Relaxed structures: CdSiCl6

In CdSiCl6, every Cd atom was replaced by Mg, Zn or Hg. Each began in the structure of CdSiCl6, and the atoms and the lattice relaxed within its symmetry.

CdSiCl6 (R-3), relaxed in r2SCAN-L (VASP):
{"group": "R-3", "cell": {"a": 6.058, "c": 16.591}, "sites": [["Cd", "3a", 0, 0, 0], ["Cl", "18f", 0.0189, 0.7085, 0.4236], ["Si", "3b", 0, 0, 0.5]]}

MgSiCl6 (R-3), relaxed in PBEsol (GPAW):
{"group": "R-3", "cell": {"a": 5.956, "c": 16.143}, "sites": [["Cl", "18f", 0.0033, 0.3082, 0.4213], ["Mg", "3a", 0, 0, 0], ["Si", "3b", 0, 0, 0.5]]}

MgSiCl6 (R-3), relaxed in r2SCAN (VASP):
{"group": "R-3", "cell": {"a": 5.992, "c": 16.224}, "sites": [["Cl", "18f", 0.0013, 0.305, 0.5785], ["Mg", "3a", 0, 0, 0], ["Si", "3b", 0, 0, 0.5]]}

MgSiCl6 (R-3), relaxed in r2SCAN-L (VASP):
{"group": "R-3", "cell": {"a": 5.949, "c": 16.16}, "sites": [["Cl", "18f", 0.0009, 0.3069, 0.4213], ["Mg", "3a", 0, 0, 0], ["Si", "3b", 0, 0, 0.5]]}

ZnSiCl6 (R-3), relaxed in HSE06 (VASP):
{"group": "R-3", "cell": {"a": 5.999, "c": 16.06}, "sites": [["Cl", "18f", 0.0074, 0.7005, 0.5788], ["Si", "3b", 0, 0, 0.5], ["Zn", "3a", 0, 0, 0]]}

ZnSiCl6 (R-3), relaxed in PBEsol (GPAW):
{"group": "R-3", "cell": {"a": 5.905, "c": 15.925}, "sites": [["Cl", "18f", 0.0019, 0.6911, 0.5797], ["Si", "3b", 0, 0, 0.5], ["Zn", "3a", 0, 0, 0]]}

ZnSiCl6 (R-3), relaxed in r2SCAN-L (VASP):
{"group": "R-3", "cell": {"a": 5.918, "c": 16.045}, "sites": [["Cl", "18f", 0.0003, 0.6915, 0.5792], ["Si", "3b", 0, 0, 0.5], ["Zn", "3a", 0, 0, 0]]}

HgSiCl6 (R-3), unstable to distortion according to a learned potential, relaxed in PBEsol (GPAW) (doubtful: two programs disagree under PBEsol):
{"group": "R-3", "cell": {"a": 6.084, "c": 16.589}, "sites": [["Cl", "18f", 0.0219, 0.3777, 0.0906], ["Hg", "3a", 0, 0, 0], ["Si", "3b", 0, 0, 0.5]]}

HgSiCl6 (R-3), unstable to distortion according to a learned potential, relaxed in r2SCAN (VASP) (doubtful: two programs disagree under PBEsol):
{"group": "R-3", "cell": {"a": 6.129, "c": 16.735}, "sites": [["Cl", "18f", 0.0206, 0.308, 0.4244], ["Hg", "3a", 0, 0, 0], ["Si", "3b", 0, 0, 0.5]]}

HgSiCl6 (R-3), unstable to distortion according to a learned potential, relaxed in r2SCAN-L (VASP):
{"group": "R-3", "cell": {"a": 6.103, "c": 16.723}, "sites": [["Cl", "18f", 0.0216, 0.6401, 0.0912], ["Hg", "3a", 0, 0, 0], ["Si", "3b", 0, 0, 0.5]]}

ZnSiCl6 (R-3), held on the lattice of CdSiCl6, relaxed in HSE06 (VASP):
{"group": "R-3", "cell": {"a": 6.148, "c": 16.617}, "sites": [["Cl", "18f", 0.0217, 0.7142, 0.5774], ["Si", "3b", 0, 0, 0.5], ["Zn", "3a", 0, 0, 0]]}

ZnSiCl6 (R-3), held on the lattice of CdSiCl6, relaxed in PBEsol (GPAW):
{"group": "R-3", "cell": {"a": 6.039, "c": 16.452}, "sites": [["Cl", "18f", 0.0153, 0.7037, 0.5785], ["Si", "3b", 0, 0, 0.5], ["Zn", "3a", 0, 0, 0]]}

ZnSiCl6 (R-3), held on the lattice of CdSiCl6, relaxed in r2SCAN (VASP):
{"group": "R-3", "cell": {"a": 6.09, "c": 16.612}, "sites": [["Cl", "18f", 0.0173, 0.3098, 0.578], ["Si", "3b", 0, 0, 0.5], ["Zn", "3a", 0, 0, 0]]}

ZnSiCl6 (R-3), held on the lattice of CdSiCl6, relaxed in r2SCAN-L (VASP):
{"group": "R-3", "cell": {"a": 6.057, "c": 16.59}, "sites": [["Cl", "18f", 0.0125, 0.3092, 0.578], ["Si", "3b", 0, 0, 0.5], ["Zn", "3a", 0, 0, 0]]}
